Relaxed point defects in HfSbRh (F-43m)

Each is one defect in a periodic cell, named by the atoms that it adds and removes. Nearby atoms may have rearranged, and its site needn't be the most stable one. Unless it was free, the lattice is the bulk crystal's, which may come from another functional.

One interstitial He atom (HeHf4Rh4Sb4), relaxed in r2SCAN with the lattice free:
13
Lattice="-0.0001 -0.0001 -6.2842 6.2842 0.0001 0.0001 6.284 -6.2842 -6.2842" pbc="T T T"
Rh 7.85 -4.854 -11.106
Sb 9.436 -3.268 -9.55
Hf 6.276 -3.279 -9.539
He 7.852 -4.851 -7.963
Rh 10.993 -4.853 -7.965
Rh 7.85 -1.711 -7.965
Sb 6.265 -3.268 -6.379
Hf 9.425 -3.279 -6.39
Sb 3.152 -0.155 -6.379
Hf 6.276 -0.144 -6.39
Rh 4.708 -1.712 -4.823
Sb 6.264 -0.155 -3.267
Hf 3.141 -0.144 -3.255
